Relaxed structures: P42/nmc ZrO2(001) on P63/mmc MoTe2(0001)

5 cells of ZrO2(001) on 6 of MoTe2(0001), with [100] along [11-20]; the film is strained by +2.5% and −1.4% in the plane and +0.0% along its normal. The learned potential PET-MAD placed the film on the substrate, for up to three pairs of terminations. DFT then relaxed up to 6 Å on each side of the interface, with the rest of the substrate held and the rest of the film rigid, and the same atoms of each slab alone.

The interface (24 Mo, 70 O, 48 Te and 35 Zr atoms), relaxed in r2SCAN+rVV10:
177
Lattice="3.5458 0 0 0 18.4246 0 0 0 60.48" pbc="T T F"
Te 1.768 1.024 7.555
Te 3.541 4.094 7.555
Te 1.768 7.165 7.555
Te 3.541 10.236 7.555
Te 1.768 13.307 7.555
Te 3.541 16.378 7.555
Mo 3.539 2.048 9.345
Mo 1.766 5.119 9.345
Mo 3.539 8.19 9.345
Mo 1.766 11.26 9.345
Mo 3.539 14.331 9.345
Mo 1.766 17.402 9.345
Te 1.767 1.024 11.138
Te 3.54 4.094 11.138
Te 1.767 7.165 11.138
Te 3.54 10.236 11.138
Te 1.767 13.307 11.138
Te 3.54 16.377 11.138
Te 0 2.047 14.616
Te 1.773 5.118 14.616
Te 0 8.189 14.616
Te 1.773 11.259 14.616
Te 0 14.33 14.616
Te 1.773 17.401 14.616
Mo 1.773 1.024 16.412
Mo 0 4.094 16.412
Mo 1.773 7.165 16.412
Mo 0 10.236 16.412
Mo 1.773 13.307 16.412
Mo 0 16.377 16.412
Te 0 2.047 18.207
Te 1.773 5.118 18.207
Te 0 8.189 18.207
Te 1.773 11.259 18.207
Te 0 14.33 18.207
Te 1.773 17.401 18.207
Te 1.773 1.024 21.736
Te 0 4.094 21.736
Te 1.773 7.165 21.736
Te 0 10.236 21.736
Te 1.773 13.307 21.736
Te 0 16.377 21.736
Mo 0 2.047 23.531
Mo 1.773 5.118 23.531
Mo 0 8.189 23.531
Mo 1.773 11.259 23.531
Mo 0 14.33 23.531
Mo 1.773 17.401 23.531
Te 1.773 1.024 25.327
Te 0 4.094 25.327
Te 1.773 7.165 25.327
Te 0 10.236 25.327
Te 1.773 13.307 25.327
Te 0 16.377 25.327
Te 0.01 14.326 28.703
Te 1.759 17.428 28.734
Te 0.009 2.071 28.816
Te 0.007 8.156 28.837
Te 1.76 11.225 28.757
Te 1.763 5.114 28.866
Mo 1.785 13.308 30.499
Mo 3.529 16.368 30.502
Mo 1.785 1.009 30.583
Mo 3.53 10.242 30.577
Mo 3.533 4.084 30.655
Mo 1.783 7.167 30.652
Te 1.748 11.309 32.336
Te 0.023 14.326 32.282
Te 1.745 17.345 32.312
Te 0.022 1.993 32.399
Te 1.752 5.115 32.448
Te 0.018 8.236 32.421
O 2.542 3.246 35.376
O 2.558 6.891 35.38
O 2.747 10.547 35.383
O 2.456 14.275 35.38
O 2.748 18.006 35.38
Zr 0.761 3.23 36.332
Zr 0.782 6.91 36.334
Zr 0.981 10.587 36.334
Zr 0.675 14.281 36.331
Zr 0.985 17.975 36.333
O 0.847 1.389 37.231
O 0.822 5.07 37.234
O 0.851 8.752 37.236
O 0.833 12.437 37.218
O 0.835 16.128 37.217
O 2.627 3.242 37.987
O 2.623 6.926 37.987
O 2.581 10.611 37.994
O 2.646 14.297 37.994
O 2.579 17.983 37.993
Zr 2.608 1.379 38.92
Zr 2.616 5.059 38.917
Zr 2.609 8.741 38.919
Zr 2.611 12.428 38.919
Zr 2.614 16.117 38.919
O 0.838 1.614 39.925
O 0.84 5.298 39.925
O 0.838 8.985 39.926
O 0.839 12.672 39.921
O 0.839 16.355 39.921
O 2.611 3.472 40.57
O 2.611 7.16 40.57
O 2.613 10.85 40.573
O 2.61 14.532 40.572
O 2.613 18.213 40.571
Zr 0.839 3.232 41.581
Zr 0.839 6.917 41.581
Zr 0.839 10.602 41.581
Zr 0.839 14.287 41.581
Zr 0.839 17.972 41.581
O 0.839 1.389 42.594
O 0.839 5.074 42.594
O 0.839 8.759 42.594
O 0.839 12.444 42.594
O 0.839 16.129 42.594
O 2.612 3.232 43.139
O 2.612 6.917 43.139
O 2.612 10.602 43.139
O 2.612 14.287 43.139
O 2.612 17.971 43.139
Zr 2.612 1.39 44.153
Zr 2.612 5.075 44.153
Zr 2.612 8.759 44.153
Zr 2.612 12.444 44.153
Zr 2.612 16.129 44.153
O 0.839 1.389 45.21
O 0.839 5.074 45.21
O 0.839 8.759 45.21
O 0.839 12.444 45.21
O 0.839 16.129 45.21
O 2.612 3.232 45.725
O 2.612 6.917 45.725
O 2.612 10.602 45.725
O 2.612 14.287 45.725
O 2.612 17.972 45.725
Zr 0.839 3.232 46.782
Zr 0.839 6.917 46.782
Zr 0.839 10.602 46.782
Zr 0.839 14.287 46.782
Zr 0.839 17.972 46.782
O 0.837 1.39 47.758
O 0.837 5.075 47.758
O 0.837 8.76 47.758
O 0.837 12.445 47.758
O 0.837 16.13 47.758
O 2.605 3.231 48.39
O 2.605 6.916 48.39
O 2.605 10.601 48.39
O 2.605 14.286 48.39
O 2.605 17.971 48.39
Zr 2.595 1.39 49.361
Zr 2.595 5.074 49.361
Zr 2.595 8.759 49.361
Zr 2.595 12.444 49.361
Zr 2.595 16.129 49.361
O 0.825 1.399 50.35
O 0.825 5.084 50.35
O 0.825 8.769 50.35
O 0.825 12.454 50.35
O 0.825 16.139 50.35
O 2.595 3.243 51.092
O 2.595 6.928 51.092
O 2.595 10.613 51.092
O 2.595 14.298 51.092
O 2.595 17.983 51.092
Zr 0.822 3.238 52.048
Zr 0.822 6.923 52.048
Zr 0.822 10.608 52.048
Zr 0.822 14.293 52.048
Zr 0.822 17.978 52.048
O 0.82 1.398 52.955
O 0.82 5.083 52.955
O 0.82 8.768 52.955
O 0.82 12.453 52.955
O 0.82 16.138 52.955

The strained slab of P42/nmc ZrO2(001) alone (70 O and 35 Zr atoms), relaxed in r2SCAN+rVV10:
105
Lattice="3.5458 0 0 0 18.4246 0 0 0 30.72" pbc="T T F"
O 2.628 3.215 6.573
O 2.595 6.899 6.572
O 2.618 10.585 6.572
O 2.611 14.269 6.572
O 2.6 17.954 6.572
Zr 0.86 3.216 7.535
Zr 0.817 6.901 7.535
Zr 0.847 10.586 7.535
Zr 0.838 14.271 7.535
Zr 0.825 17.956 7.535
O 0.84 1.374 8.429
O 0.839 5.059 8.429
O 0.837 8.744 8.429
O 0.839 12.429 8.429
O 0.837 16.114 8.429
O 2.607 3.232 9.185
O 2.619 6.917 9.185
O 2.61 10.602 9.185
O 2.613 14.287 9.185
O 2.617 17.971 9.185
Zr 2.617 1.362 10.116
Zr 2.616 5.047 10.116
Zr 2.618 8.732 10.116
Zr 2.616 12.417 10.116
Zr 2.617 16.102 10.116
O 0.844 1.629 11.114
O 0.844 5.314 11.114
O 0.844 8.999 11.114
O 0.844 12.684 11.115
O 0.844 16.369 11.114
O 2.618 3.488 11.779
O 2.617 7.173 11.779
O 2.618 10.857 11.779
O 2.617 14.543 11.779
O 2.617 18.228 11.779
Zr 0.845 3.2 12.783
Zr 0.845 6.885 12.783
Zr 0.845 10.57 12.783
Zr 0.845 14.255 12.783
Zr 0.845 17.939 12.783
O 0.845 1.357 13.797
O 0.845 5.042 13.797
O 0.845 8.727 13.797
O 0.845 12.412 13.797
O 0.845 16.097 13.797
O 2.618 3.2 14.342
O 2.618 6.885 14.342
O 2.618 10.569 14.342
O 2.618 14.254 14.342
O 2.618 17.939 14.342
Zr 2.618 1.357 15.355
Zr 2.618 5.042 15.355
Zr 2.618 8.727 15.355
Zr 2.618 12.412 15.355
Zr 2.618 16.097 15.355
O 0.845 1.357 16.413
O 0.845 5.042 16.413
O 0.845 8.727 16.413
O 0.845 12.412 16.413
O 0.845 16.097 16.413
O 2.618 3.2 16.927
O 2.618 6.885 16.927
O 2.618 10.569 16.927
O 2.618 14.254 16.927
O 2.618 17.939 16.927
Zr 0.845 3.2 17.985
Zr 0.845 6.885 17.985
Zr 0.845 10.57 17.985
Zr 0.845 14.255 17.985
Zr 0.845 17.939 17.985
O 0.844 1.358 18.961
O 0.844 5.043 18.961
O 0.844 8.728 18.961
O 0.844 12.413 18.961
O 0.844 16.098 18.961
O 2.611 3.199 19.592
O 2.611 6.884 19.592
O 2.611 10.569 19.592
O 2.611 14.254 19.592
O 2.611 17.939 19.592
Zr 2.602 1.357 20.564
Zr 2.602 5.042 20.564
Zr 2.602 8.727 20.564
Zr 2.602 12.412 20.564
Zr 2.602 16.097 20.564
O 0.831 1.367 21.553
O 0.831 5.052 21.553
O 0.831 8.737 21.553
O 0.831 12.421 21.553
O 0.831 16.107 21.553
O 2.601 3.211 22.295
O 2.601 6.896 22.295
O 2.601 10.581 22.295
O 2.601 14.266 22.295
O 2.601 17.951 22.295
Zr 0.828 3.206 23.25
Zr 0.828 6.891 23.25
Zr 0.828 10.576 23.25
Zr 0.828 14.261 23.25
Zr 0.828 17.945 23.25
O 0.826 1.366 24.158
O 0.826 5.051 24.158
O 0.826 8.736 24.158
O 0.826 12.421 24.158
O 0.826 16.105 24.158
